Relaxed structures from a DFT study of the perfect 60° dislocation in ZnSe (F-43m)

They can include metastable forms and reference structures, such as a clean host or a free molecule. Learned potentials proposed many of the starting structures, and made any amorphous part.

A clean dipole's atoms and cell (144 Se and 144 Zn atoms), relaxed in r2SCAN:
288
Lattice="19.1295 -19.6609 -1.0209 22.6803 19.6609 1.0209 0 0 8.0139" pbc="T T T"
Se 20.281 -18.458 -0.003
Se 23.033 -15.155 0.138
Zn 18.43 -14.302 0.146
Se 18.008 -2.037 0.114
Zn 20.313 -1.213 0.096
Se 16.123 -15.123 0.181
Se 18.486 -11.845 0.242
Zn 20.804 -11.043 0.236
Se 22.94 -5.341 0.243
Zn 18.292 -4.494 0.232
Se 24.963 -2.084 0.164
Zn 13.523 -1.26 0.176
Zn 27.346 -1.342 0.214
Se 25.478 -11.928 0.295
Zn 13.902 -11.022 0.31
Se 20.758 -8.586 0.267
Zn 16.131 -7.774 0.304
Zn 23.09 -7.794 0.29
Se 15.99 -5.315 0.297
Zn 25.28 -4.522 0.289
Se 11.6 -11.785 0.383
Zn 27.81 -11.093 0.423
Se 13.833 -8.578 0.385
Se 27.816 -8.617 0.389
Se 30.1 -5.184 0.422
Zn 9.189 -7.887 0.504
Zn 30.125 -7.653 0.475
Zn 11.403 -4.669 0.457
Se 11.303 -2.178 0.454
Se 9.127 -5.452 0.603
Zn 32.446 -4.317 0.637
Se 32.742 -1.814 0.65
Zn 4.589 -4.521 0.708
Se 4.748 -2.083 0.831
Zn 7.014 -1.17 0.827
Zn 35.211 -1.15 0.839
Se 8.114 0.959 1.02
Zn 3.511 2.063 1.009
Se 36.27 1.195 1.11
Zn 38.554 2.088 1.058
Zn 6.288 5.256 1.236
Zn 31.998 2.412 1.308
Zn 34.326 5.444 1.298
Se 32.007 4.795 1.408
Se 11.162 4.423 1.537
Zn 29.613 8.63 1.513
Se 30.013 1.109 1.645
Zn 27.517 5.287 1.596
Zn 13.535 5.356 1.643
Se 27.358 7.745 1.609
Se 13.405 7.798 1.578
Se 15.683 11.124 1.638
Se 29.552 11.059 1.595
Se 18.304 4.528 1.741
Se 25.237 4.462 1.714
Zn 20.639 5.327 1.749
Se 20.437 7.779 1.702
Zn 22.756 8.579 1.686
Zn 15.742 8.659 1.654
Se 22.667 11.033 1.713
Zn 24.972 11.842 1.683
Zn 18.029 11.904 1.706
Se 16.355 1.243 1.843
Zn 25.581 2.004 1.84
Zn 11.978 2.203 1.764
Se 24.984 14.295 1.769
Se 18.082 14.362 1.765
Zn 20.423 15.163 1.8
Se 23.279 1.18 1.902
Zn 18.68 2.089 1.866
Se 20.707 17.613 1.906
Zn 23.054 18.474 1.903
Zn 19.22 -17.582 2.008
Se 19.551 -15.136 2.141
Zn 21.887 -14.323 2.146
Se 21.459 -2.063 2.119
Zn 23.79 -1.263 2.14
Zn 16.892 -1.184 2.102
Zn 15.04 -14.258 2.196
Se 21.96 -11.865 2.237
Se 19.442 -5.312 2.24
Zn 21.767 -4.514 2.235
Se 14.621 -2.066 2.193
Se 15.046 -11.815 2.302
Zn 24.3 -11.083 2.293
Zn 17.35 -11.022 2.253
Se 17.285 -8.568 2.302
Se 24.272 -8.621 2.301
Zn 19.599 -7.769 2.27
Se 26.497 -5.335 2.312
Zn 14.841 -4.537 2.302
Se 28.603 -1.965 2.251
Zn 12.661 -7.838 2.4
Zn 26.604 -7.782 2.375
Se 12.568 -5.383 2.449
Zn 28.81 -4.347 2.385
Se 10.364 -8.615 2.494
Se 31.302 -8.557 2.498
Zn 10.074 -1.826 2.45
Se 33.66 -5.191 2.646
Zn 7.942 -4.739 2.622
Zn 31.904 -0.56 2.585
Se 5.651 -5.428 2.695
Zn 36.039 -4.46 2.75
Se 7.85 -2.318 2.803
Se 36.346 -2.01 2.848
Zn 3.743 -1.16 2.847
Zn 38.738 -1.187 2.893
Se 4.58 1.187 3.006
Zn 7.056 1.852 3.029
Se 39.582 1.195 3.054
Zn 35.362 2.194 3.119
Se 7.449 4.366 3.245
Se 33.067 1.527 3.301
Se 35.429 4.624 3.286
Zn 30.835 5.482 3.426
Zn 33.106 8.611 3.421
Zn 9.787 5.182 3.463
Se 9.874 7.672 3.47
Se 30.785 7.904 3.503
Zn 28.918 1.993 3.618
Se 28.655 4.472 3.593
Zn 26.2 8.544 3.622
Zn 12.183 8.627 3.562
Zn 28.378 11.803 3.611
Zn 14.495 11.987 3.633
Se 14.77 4.52 3.676
Zn 24.099 5.291 3.715
Zn 17.12 5.367 3.728
Se 23.902 7.745 3.686
Se 16.931 7.817 3.668
Zn 19.271 8.612 3.702
Se 26.098 10.993 3.675
Se 19.196 11.067 3.709
Zn 21.521 11.868 3.722
Se 12.854 1.154 3.794
Zn 15.201 2.098 3.818
Se 21.791 4.484 3.761
Se 21.562 14.323 3.796
Zn 23.874 15.152 3.784
Se 26.674 1.137 3.858
Se 19.826 1.226 3.892
Zn 22.145 2.034 3.888
Se 24.117 17.601 3.898
Se 20.281 -18.458 4.004
Se 23.033 -15.155 4.145
Se 18.008 -2.037 4.121
Zn 20.313 -1.213 4.102
Se 16.123 -15.123 4.188
Zn 18.43 -14.302 4.153
Se 18.486 -11.845 4.249
Zn 20.804 -11.043 4.243
Zn 18.292 -4.494 4.238
Se 24.963 -2.084 4.171
Zn 13.523 -1.259 4.182
Zn 27.346 -1.342 4.221
Se 25.478 -11.928 4.302
Zn 13.902 -11.022 4.317
Se 20.758 -8.586 4.274
Zn 16.131 -7.774 4.311
Zn 23.09 -7.794 4.297
Se 15.99 -5.315 4.304
Se 22.94 -5.341 4.25
Zn 25.28 -4.522 4.296
Se 11.6 -11.785 4.39
Zn 27.81 -11.093 4.43
Se 13.833 -8.578 4.392
Se 27.816 -8.618 4.396
Se 30.1 -5.184 4.429
Zn 9.189 -7.887 4.512
Zn 30.125 -7.653 4.482
Zn 11.404 -4.668 4.464
Se 11.304 -2.178 4.46
Se 9.128 -5.452 4.61
Zn 32.446 -4.317 4.644
Zn 4.589 -4.521 4.715
Se 32.742 -1.814 4.657
Se 4.748 -2.083 4.838
Zn 7.013 -1.169 4.834
Zn 35.211 -1.15 4.846
Se 8.114 0.959 5.027
Zn 3.511 2.063 5.016
Se 36.27 1.195 5.117
Zn 38.554 2.088 5.065
Zn 6.288 5.256 5.243
Zn 31.998 2.412 5.315
Zn 34.326 5.444 5.305
Se 32.007 4.795 5.415
Se 11.161 4.423 5.544
Zn 29.614 8.63 5.52
Zn 27.517 5.287 5.603
Se 27.358 7.745 5.616
Se 13.406 7.798 5.585
Se 15.683 11.124 5.645
Se 29.552 11.059 5.602
Se 30.013 1.109 5.652
Se 18.304 4.529 5.748
Se 25.237 4.462 5.721
Zn 13.535 5.356 5.65
Se 20.437 7.779 5.709
Zn 22.756 8.579 5.693
Zn 15.742 8.659 5.661
Se 22.667 11.033 5.72
Zn 24.972 11.842 5.69
Zn 18.029 11.904 5.712
Zn 25.581 2.004 5.847
Zn 11.978 2.204 5.771
Zn 20.639 5.328 5.756
Se 24.984 14.295 5.776
Se 18.082 14.362 5.772
Zn 20.423 15.163 5.807
Se 16.355 1.243 5.85
Se 23.279 1.18 5.909
Zn 18.68 2.09 5.873
Se 20.707 17.613 5.913
Zn 23.055 18.474 5.91
Zn 19.22 -17.582 6.014
Se 19.551 -15.136 6.148
Se 21.459 -2.062 6.126
Zn 23.79 -1.263 6.147
Zn 16.892 -1.185 6.109
Zn 15.04 -14.258 6.203
Zn 21.887 -14.323 6.153
Se 21.96 -11.865 6.244
Se 19.442 -5.312 6.247
Zn 21.767 -4.514 6.242
Se 14.62 -2.066 6.2
Se 15.046 -11.815 6.309
Zn 24.3 -11.083 6.3
Zn 17.35 -11.022 6.26
Se 17.285 -8.568 6.309
Se 24.272 -8.621 6.308
Zn 19.599 -7.768 6.277
Se 26.497 -5.335 6.319
Zn 14.841 -4.538 6.309
Se 28.603 -1.965 6.258
Zn 12.661 -7.838 6.407
Zn 26.604 -7.783 6.382
Zn 28.81 -4.347 6.392
Se 10.364 -8.615 6.501
Se 31.302 -8.557 6.505
Se 12.568 -5.383 6.456
Zn 10.074 -1.824 6.457
Zn 7.942 -4.738 6.629
Zn 31.904 -0.56 6.592
Se 5.651 -5.428 6.702
Se 33.66 -5.191 6.653
Zn 36.039 -4.46 6.757
Se 7.851 -2.317 6.809
Se 36.346 -2.01 6.855
Zn 3.743 -1.16 6.855
Zn 38.739 -1.187 6.9
Se 4.58 1.187 7.013
Zn 7.056 1.852 7.036
Se 39.582 1.195 7.061
Zn 35.362 2.194 7.126
Se 33.067 1.528 7.308
Se 7.449 4.366 7.252
Se 35.429 4.624 7.293
Zn 30.835 5.482 7.433
Zn 33.106 8.61 7.428
Zn 9.787 5.182 7.47
Se 9.874 7.672 7.477
Se 30.785 7.904 7.51
Zn 28.918 1.993 7.625
Se 28.655 4.472 7.6
Zn 26.2 8.544 7.629
Zn 12.182 8.627 7.569
Zn 28.378 11.803 7.618
Zn 14.495 11.987 7.64
Se 14.77 4.52 7.683
Zn 24.099 5.291 7.722
Zn 17.12 5.367 7.735
Se 23.902 7.745 7.693
Se 16.931 7.817 7.675
Zn 19.271 8.612 7.709
Se 26.098 10.994 7.682
Se 19.196 11.067 7.716
Zn 21.521 11.868 7.729
Se 12.853 1.154 7.801
Zn 15.201 2.098 7.824
Se 21.792 4.484 7.768
Se 21.562 14.323 7.803
Zn 23.874 15.152 7.791
Se 26.674 1.137 7.865
Se 19.826 1.226 7.899
Zn 22.145 2.034 7.895
Se 24.117 17.601 7.905

A clean dipole's atoms and cell (144 Se and 144 Zn atoms), relaxed in r2SCAN:
288
Lattice="19.1462 -19.6274 -1.0209 22.7001 19.6274 1.0209 0 0 8.0139" pbc="T T T"
Se 3.921 -2.042 0.069
Se 10.895 -2.042 0.069
Se 17.869 -2.042 0.069
Se 24.844 -2.042 0.069
Se 31.818 -2.042 0.069
Se 38.793 -2.042 0.069
Zn 6.219 -1.219 0.052
Zn 13.194 -1.219 0.052
Zn 20.168 -1.219 0.052
Zn 27.143 -1.219 0.052
Zn 34.117 -1.219 0.052
Se 8.855 -5.313 0.233
Se 15.83 -5.313 0.233
Se 22.804 -5.313 0.233
Se 29.779 -5.313 0.233
Zn 11.154 -4.49 0.216
Zn 18.128 -4.491 0.216
Zn 25.103 -4.491 0.216
Zn 32.077 -4.49 0.216
Se 13.79 -8.585 0.397
Se 20.764 -8.585 0.397
Se 27.739 -8.585 0.397
Zn 9.114 -7.762 0.38
Zn 16.088 -7.762 0.38
Zn 23.063 -7.762 0.38
Zn 30.037 -7.762 0.38
Zn 14.049 -11.033 0.543
Zn 21.023 -11.033 0.544
Zn 27.998 -11.033 0.544
Se 11.75 -11.856 0.56
Se 18.725 -11.856 0.56
Se 25.699 -11.856 0.561
Se 16.685 -15.127 0.724
Se 23.659 -15.127 0.724
Zn 18.983 -14.304 0.707
Zn 21.945 18.408 1.073
Zn 19.905 15.137 1.237
Zn 26.88 15.137 1.237
Se 17.607 14.314 1.254
Se 24.581 14.314 1.254
Se 15.567 11.043 1.418
Se 22.541 11.043 1.418
Se 29.515 11.043 1.417
Zn 17.866 11.866 1.401
Zn 24.84 11.866 1.401
Se 13.527 7.772 1.582
Se 20.502 7.772 1.581
Se 27.476 7.772 1.581
Zn 15.826 8.595 1.565
Zn 22.8 8.595 1.564
Zn 29.775 8.595 1.564
Se 11.487 4.501 1.745
Se 18.462 4.5 1.745
Se 25.436 4.5 1.745
Se 32.41 4.5 1.745
Zn 6.812 5.323 1.729
Zn 13.786 5.323 1.728
Zn 20.76 5.323 1.728
Zn 27.735 5.323 1.728
Zn 34.709 5.323 1.728
Se 2.473 1.229 1.909
Se 9.448 1.229 1.91
Se 16.422 1.229 1.909
Se 23.396 1.229 1.909
Se 30.371 1.229 1.909
Se 37.345 1.229 1.909
Zn 4.772 2.052 1.892
Zn 11.746 2.052 1.892
Zn 18.721 2.052 1.892
Zn 25.695 2.052 1.892
Zn 32.67 2.052 1.892
Zn 39.644 2.052 1.892
Se 7.408 -2.042 2.073
Se 14.382 -2.042 2.073
Se 21.357 -2.042 2.073
Se 28.331 -2.042 2.073
Se 35.305 -2.042 2.073
Zn 2.732 -1.219 2.055
Zn 9.706 -1.22 2.056
Zn 16.681 -1.219 2.056
Zn 23.655 -1.219 2.056
Zn 30.63 -1.219 2.056
Zn 37.604 -1.219 2.056
Se 5.368 -5.313 2.236
Se 12.342 -5.313 2.236
Se 19.317 -5.313 2.237
Se 26.291 -5.313 2.237
Se 33.266 -5.313 2.236
Zn 7.667 -4.49 2.219
Zn 14.641 -4.49 2.22
Zn 21.616 -4.491 2.22
Zn 28.59 -4.49 2.22
Zn 35.564 -4.49 2.22
Se 10.303 -8.585 2.4
Se 17.277 -8.585 2.4
Se 24.252 -8.585 2.4
Se 31.226 -8.585 2.4
Zn 12.601 -7.762 2.383
Zn 19.576 -7.762 2.383
Zn 26.55 -7.762 2.384
Zn 17.536 -11.033 2.547
Zn 24.51 -11.033 2.547
Se 15.237 -11.856 2.564
Se 22.212 -11.856 2.564
Se 20.172 -15.127 2.728
Zn 15.496 -14.304 2.711
Zn 22.471 -14.304 2.711
Se 18.132 -18.398 2.891
Zn 20.431 -17.575 2.874
Se 23.133 17.585 3.094
Zn 23.392 15.137 3.24
Se 21.094 14.314 3.257
Se 19.054 11.043 3.421
Se 26.028 11.043 3.421
Zn 14.378 11.866 3.404
Zn 21.353 11.866 3.404
Zn 28.327 11.866 3.404
Se 10.04 7.772 3.585
Se 17.014 7.772 3.585
Se 23.989 7.772 3.585
Se 30.963 7.771 3.585
Zn 12.339 8.595 3.568
Zn 19.313 8.595 3.568
Zn 26.287 8.595 3.568
Zn 33.262 8.595 3.568
Se 8 4.5 3.749
Se 14.975 4.5 3.749
Se 21.949 4.5 3.749
Se 28.923 4.5 3.749
Se 35.898 4.5 3.748
Zn 10.299 5.323 3.732
Zn 17.273 5.323 3.732
Zn 24.248 5.323 3.732
Zn 31.222 5.323 3.732
Se 5.96 1.229 3.912
Se 12.935 1.229 3.913
Se 19.909 1.229 3.913
Se 26.884 1.229 3.912
Se 33.858 1.229 3.912
Zn 8.259 2.052 3.896
Zn 15.233 2.052 3.896
Zn 22.208 2.052 3.896
Zn 29.182 2.052 3.895
Zn 36.157 2.052 3.895
Se 3.92 -2.042 4.076
Se 10.895 -2.042 4.076
Se 17.869 -2.042 4.076
Se 24.844 -2.042 4.076
Se 31.818 -2.042 4.076
Se 38.793 -2.042 4.076
Zn 6.219 -1.219 4.059
Zn 13.194 -1.219 4.059
Zn 20.168 -1.219 4.059
Zn 27.143 -1.219 4.059
Zn 34.117 -1.219 4.059
Se 8.855 -5.313 4.24
Se 15.83 -5.313 4.24
Se 22.804 -5.313 4.24
Se 29.779 -5.313 4.24
Zn 11.154 -4.49 4.223
Zn 18.128 -4.49 4.223
Zn 25.103 -4.491 4.223
Zn 32.077 -4.49 4.223
Se 13.79 -8.585 4.404
Se 20.764 -8.585 4.404
Se 27.739 -8.585 4.404
Zn 9.114 -7.762 4.387
Zn 16.088 -7.762 4.387
Zn 23.063 -7.762 4.387
Zn 30.037 -7.762 4.387
Se 11.75 -11.856 4.567
Se 18.724 -11.856 4.567
Se 25.699 -11.856 4.568
Zn 14.049 -11.033 4.55
Zn 21.023 -11.033 4.551
Zn 27.998 -11.033 4.551
Se 16.685 -15.127 4.731
Se 23.659 -15.127 4.731
Zn 18.983 -14.304 4.714
Zn 21.945 18.408 5.08
Zn 19.905 15.137 5.244
Zn 26.88 15.137 5.244
Se 17.607 14.314 5.261
Se 24.581 14.314 5.261
Se 15.567 11.043 5.425
Se 22.541 11.043 5.425
Se 29.516 11.043 5.425
Zn 17.866 11.866 5.408
Zn 24.84 11.866 5.408
Se 13.527 7.772 5.589
Se 20.502 7.772 5.588
Se 27.476 7.772 5.588
Zn 15.826 8.595 5.572
Zn 22.8 8.595 5.571
Zn 29.775 8.595 5.571
Zn 6.811 5.323 5.735
Zn 13.786 5.324 5.735
Zn 20.76 5.323 5.735
Zn 27.735 5.323 5.735
Zn 34.709 5.323 5.735
Se 11.487 4.5 5.753
Se 18.462 4.5 5.752
Se 25.436 4.5 5.752
Se 32.41 4.5 5.752
Se 2.473 1.229 5.916
Se 9.447 1.229 5.916
Se 16.422 1.229 5.916
Se 23.396 1.229 5.916
Se 30.371 1.229 5.916
Se 37.345 1.229 5.916
Zn 4.772 2.052 5.899
Zn 11.746 2.052 5.899
Zn 18.721 2.052 5.899
Zn 25.695 2.052 5.899
Zn 32.67 2.052 5.899
Zn 39.644 2.052 5.899
Se 7.408 -2.042 6.08
Se 14.382 -2.042 6.08
Se 21.357 -2.042 6.08
Se 28.331 -2.042 6.08
Se 35.305 -2.042 6.08
Zn 2.732 -1.219 6.063
Zn 9.706 -1.219 6.063
Zn 16.681 -1.219 6.063
Zn 23.655 -1.219 6.063
Zn 30.63 -1.219 6.063
Zn 37.604 -1.219 6.063
Se 5.368 -5.313 6.243
Se 12.342 -5.313 6.243
Se 19.317 -5.313 6.244
Se 26.291 -5.313 6.244
Se 33.266 -5.313 6.243
Zn 7.666 -4.49 6.226
Zn 14.641 -4.49 6.227
Zn 21.616 -4.491 6.227
Zn 28.59 -4.49 6.227
Zn 35.564 -4.49 6.226
Se 10.303 -8.585 6.407
Se 17.277 -8.585 6.407
Se 24.252 -8.585 6.407
Se 31.226 -8.584 6.407
Zn 12.601 -7.762 6.39
Zn 19.576 -7.762 6.39
Zn 26.55 -7.762 6.39
Se 15.237 -11.856 6.571
Se 22.212 -11.856 6.571
Zn 17.536 -11.033 6.554
Zn 24.51 -11.033 6.554
Se 20.172 -15.127 6.735
Zn 15.496 -14.304 6.718
Zn 22.471 -14.304 6.718
Se 18.132 -18.398 6.898
Zn 20.431 -17.575 6.881
Se 23.133 17.585 7.1
Zn 23.392 15.137 7.247
Se 21.094 14.314 7.264
Se 19.054 11.043 7.428
Se 26.028 11.043 7.428
Zn 14.378 11.866 7.411
Zn 21.353 11.866 7.411
Zn 28.327 11.866 7.411
Se 10.04 7.772 7.592
Se 17.014 7.772 7.592
Se 23.989 7.772 7.592
Se 30.963 7.771 7.592
Zn 12.339 8.595 7.575
Zn 19.313 8.595 7.575
Zn 26.287 8.595 7.575
Zn 33.262 8.595 7.575
Zn 10.299 5.323 7.739
Zn 17.273 5.323 7.739
Zn 24.248 5.323 7.739
Zn 31.222 5.323 7.739
Se 8 4.5 7.756
Se 14.975 4.5 7.756
Se 21.949 4.5 7.756
Se 28.923 4.5 7.756
Se 35.898 4.5 7.755
Se 5.96 1.229 7.919
Se 12.935 1.229 7.919
Se 19.909 1.229 7.92
Se 26.884 1.229 7.919
Se 33.858 1.229 7.919
Zn 8.259 2.052 7.903
Zn 15.233 2.052 7.903
Zn 22.208 2.052 7.903
Zn 29.182 2.052 7.902
Zn 36.157 2.052 7.902

A clean dipole's atoms and cell (144 Se and 144 Zn atoms), relaxed in r2SCAN:
288
Lattice="18.642 -19.7006 -0.6007 23.0045 19.7006 0.4539 0 0 8.0139" pbc="T T T"
Se 18.102 -0.607 -0.073
Zn 25.316 -2.897 0.217
Se 23.027 -3.741 0.27
Se 30.292 -3.486 0.297
Se 27.879 -6.897 0.409
Zn 23.139 -6.193 0.408
Se 20.626 -16.96 0.491
Zn 16.101 -15.966 0.541
Se 23.139 -13.65 0.492
Zn 25.457 -12.746 0.475
Se 25.522 -10.265 0.47
Zn 20.881 -9.499 0.511
Zn 27.838 -9.387 0.478
Se 20.845 -7.047 0.485
Zn 30.203 -6.016 0.452
Zn 18.41 -2.92 0.459
Zn 30.284 0.82 0.517
Se 16.19 -13.527 0.6
Zn 18.533 -12.751 0.551
Se 18.557 -10.301 0.589
Se 11.631 -10.12 0.72
Zn 13.955 -9.364 0.663
Se 13.9 -6.937 0.707
Zn 16.219 -6.159 0.651
Se 16.108 -3.74 0.703
Zn 32.736 -2.886 0.698
Se 7.007 -6.937 0.833
Zn 9.299 -6.087 0.782
Se 9.27 -3.648 0.835
Zn 11.566 -2.816 0.785
Zn 4.75 -2.883 0.899
Se 4.699 -0.471 0.937
Se 40.345 -0.514 0.919
Se 11.481 -0.36 0.857
Zn 9.195 0.479 0.907
Zn 36 0.574 0.922
Se 33.645 -0.421 1.039
Zn 1.16 0.354 1.04
Se 9.175 2.934 1.027
Se 36.737 2.92 1.056
Zn 4.403 3.55 1.051
Zn 11.527 3.737 1.051
Zn 32.364 3.978 1.134
Se 11.513 6.206 1.105
Zn 34.652 7.166 1.128
Se 32.355 6.376 1.209
Zn 13.859 6.977 1.194
Se 13.849 9.467 1.16
Se 16.338 2.76 1.29
Se 30.126 3.111 1.335
Zn 27.754 7.025 1.312
Se 20.805 9.345 1.345
Se 27.737 9.451 1.311
Zn 16.182 10.242 1.273
Zn 30.016 10.336 1.252
Se 16.212 12.737 1.264
Zn 25.443 13.42 1.347
Zn 18.552 13.511 1.345
Zn 18.644 3.59 1.425
Zn 25.609 3.681 1.436
Se 18.537 6.069 1.355
Se 25.495 6.124 1.376
Zn 20.845 6.88 1.389
Zn 23.116 10.153 1.35
Se 23.134 12.6 1.365
Se 25.507 15.833 1.408
Se 18.69 15.998 1.403
Zn 21.069 16.782 1.43
Se 23.353 2.807 1.52
Zn 16.845 0.293 1.724
Se 28.541 -0.344 1.765
Zn 23.746 0.38 1.853
Se 21.504 -0.489 1.952
Se 26.597 -3.652 2.24
Zn 28.909 -2.79 2.196
Zn 21.829 -2.918 2.262
Se 24.346 -6.989 2.412
Zn 26.65 -6.125 2.394
Se 19.57 -3.79 2.441
Se 17.136 -16.881 2.538
Zn 19.544 -16.072 2.498
Se 19.652 -13.609 2.546
Zn 21.995 -12.803 2.497
Se 22.041 -10.333 2.509
Se 29.005 -10.212 2.489
Zn 24.345 -9.457 2.469
Se 31.362 -6.894 2.481
Zn 19.686 -6.222 2.499
Zn 15.097 -12.64 2.609
Zn 17.422 -9.446 2.601
Se 17.372 -7.01 2.638
Se 12.764 -13.385 2.665
Se 15.092 -10.208 2.657
Zn 10.476 -9.325 2.736
Zn 12.759 -6.103 2.721
Zn 33.708 -6.143 2.674
Zn 14.994 -2.871 2.734
Se 10.446 -6.896 2.778
Zn 5.854 -6.151 2.843
Se 12.684 -3.666 2.776
Se 33.831 -3.645 2.758
Zn 36.233 -2.894 2.832
Zn 8.132 -2.836 2.849
Se 5.867 -3.721 2.895
Se 8.088 -0.379 2.909
Se 14.848 -0.433 2.908
Se 36.929 -0.432 2.931
Zn 39.386 0.432 2.909
Zn 12.615 0.498 2.852
Se 1.952 -0.651 3.048
Zn 5.749 0.366 2.953
Se 5.639 2.837 3.049
Zn 7.969 3.713 3.037
Zn 35.717 3.906 3.026
Zn 33.145 0.747 3.059
Se 12.722 2.945 3.059
Se 8.007 6.176 3.079
Zn 10.34 7.01 3.107
Se 33.418 3.103 3.176
Zn 15.112 3.671 3.205
Se 15.021 6.148 3.219
Zn 31.189 7.138 3.222
Se 31.178 9.558 3.248
Zn 12.69 10.306 3.153
Zn 28.956 3.842 3.339
Se 28.924 6.261 3.311
Zn 17.361 6.898 3.342
Se 17.33 9.385 3.288
Zn 19.651 10.174 3.342
Zn 26.569 10.219 3.316
Se 19.68 12.645 3.343
Se 26.586 12.643 3.346
Se 22.027 6.083 3.405
Zn 24.319 6.912 3.383
Se 24.28 9.358 3.354
Zn 22.008 13.424 3.371
Se 22.113 15.874 3.425
Zn 24.426 16.697 3.418
Se 19.882 2.784 3.478
Se 26.764 2.877 3.469
Zn 22.166 3.629 3.505
Zn 27.231 0.481 3.697
Se 24.991 -0.45 3.862
Zn 20.305 0.363 3.92
Se 18.083 -0.515 3.964
Zn 25.341 -2.883 4.22
Se 23.051 -3.734 4.278
Se 30.162 -3.58 4.295
Se 27.844 -6.928 4.414
Zn 23.153 -6.186 4.413
Zn 18.374 -2.894 4.424
Se 20.617 -16.963 4.498
Zn 16.162 -15.908 4.549
Se 23.131 -13.653 4.497
Zn 25.448 -12.753 4.48
Se 25.509 -10.275 4.475
Zn 20.893 -9.495 4.52
Zn 27.822 -9.408 4.482
Se 20.861 -7.046 4.496
Zn 30.16 -6.073 4.455
Se 16.214 -13.482 4.608
Zn 18.555 -12.729 4.559
Se 18.568 -10.285 4.596
Se 11.63 -10.139 4.728
Zn 13.951 -9.37 4.671
Se 13.901 -6.94 4.715
Zn 16.223 -6.169 4.658
Se 16.107 -3.743 4.72
Zn 32.505 -2.84 4.687
Se 7.009 -6.934 4.839
Zn 9.3 -6.083 4.789
Se 9.274 -3.644 4.842
Zn 11.571 -2.811 4.794
Zn 4.744 -2.886 4.906
Se 4.693 -0.473 4.942
Se 40.326 -0.499 4.923
Se 11.498 -0.354 4.867
Zn 9.208 0.48 4.92
Se 32.545 -0.384 5.029
Zn 16.029 0.329 5.016
Zn 1.138 0.353 5.047
Zn 36.581 0.747 4.951
Se 9.184 2.935 5.036
Se 36.784 3.097 5.06
Zn 4.395 3.548 5.057
Zn 11.541 3.734 5.073
Se 11.516 6.203 5.119
Zn 34.645 7.141 5.139
Se 16.261 2.813 5.226
Zn 32.318 3.951 5.218
Se 32.345 6.353 5.214
Zn 13.865 6.96 5.229
Se 13.848 9.458 5.177
Se 30.108 3.016 5.313
Zn 27.748 7.038 5.31
Se 27.736 9.46 5.314
Zn 16.182 10.228 5.285
Zn 30.016 10.339 5.257
Se 16.226 12.716 5.276
Zn 18.624 3.535 5.435
Se 18.521 6.037 5.362
Se 25.497 6.12 5.388
Zn 20.826 6.868 5.399
Se 20.797 9.339 5.352
Zn 23.11 10.148 5.357
Se 23.13 12.596 5.373
Zn 25.44 13.416 5.355
Zn 18.566 13.486 5.351
Se 25.5 15.831 5.417
Se 18.732 15.965 5.407
Zn 21.096 16.788 5.435
Se 23.36 2.806 5.534
Zn 25.616 3.675 5.485
Se 28.341 -0.433 5.775
Zn 23.769 0.377 5.828
Se 21.519 -0.487 5.939
Zn 30.431 0.678 5.985
Zn 28.887 -2.836 6.244
Se 26.572 -3.685 6.264
Zn 21.818 -2.924 6.256
Se 24.336 -7 6.425
Zn 26.64 -6.148 6.41
Se 19.553 -3.776 6.421
Se 17.135 -16.884 6.548
Zn 19.543 -16.074 6.509
Zn 21.995 -12.807 6.509
Se 22.038 -10.339 6.521
Se 29.005 -10.204 6.495
Zn 24.342 -9.465 6.48
Se 31.365 -6.878 6.485
Zn 19.683 -6.205 6.494
Se 19.651 -13.611 6.556
Zn 15.091 -12.643 6.624
Zn 17.421 -9.445 6.61
Se 17.372 -7.009 6.647
Se 12.76 -13.398 6.682
Se 15.091 -10.211 6.665
Zn 10.477 -9.321 6.737
Zn 12.76 -6.097 6.728
Zn 33.715 -6.115 6.658
Se 33.844 -3.612 6.664
Zn 14.986 -2.813 6.734
Se 10.447 -6.894 6.782
Se 12.687 -3.664 6.783
Zn 36.242 -2.885 6.783
Zn 5.853 -6.152 6.85
Se 5.866 -3.722 6.9
Zn 8.131 -2.838 6.855
Se 8.083 -0.381 6.909
Se 36.937 -0.443 6.948
Zn 12.682 0.431 6.878
Zn 39.391 0.426 6.947
Se 1.952 -0.65 7.048
Se 14.918 -0.421 6.977
Zn 5.746 0.367 6.956
Zn 7.968 3.715 7.04
Se 5.638 2.838 7.053
Se 12.716 2.905 7.078
Zn 35.707 3.888 7.114
Se 8.005 6.179 7.084
Zn 10.335 7.018 7.113
Se 33.426 3.037 7.166
Se 15.028 6.085 7.243
Zn 31.194 7.145 7.226
Zn 12.689 10.323 7.159
Zn 32.479 0.784 7.346
Zn 15.109 3.566 7.252
Zn 28.997 3.879 7.325
Se 28.921 6.286 7.307
Zn 17.351 6.886 7.346
Se 17.328 9.374 7.298
Se 31.18 9.564 7.253
Zn 26.57 10.214 7.326
Se 22.023 6.072 7.408
Zn 24.313 6.913 7.386
Se 24.278 9.359 7.359
Zn 19.648 10.17 7.352
Se 19.677 12.643 7.362
Se 26.587 12.639 7.353
Zn 22.006 13.423 7.379
Se 22.11 15.874 7.439
Zn 24.424 16.698 7.43
Se 19.863 2.754 7.487
Se 26.807 2.847 7.484
Zn 22.139 3.612 7.507
Zn 27.156 0.402 7.778
Se 24.926 -0.468 7.891
Zn 20.29 0.31 7.916
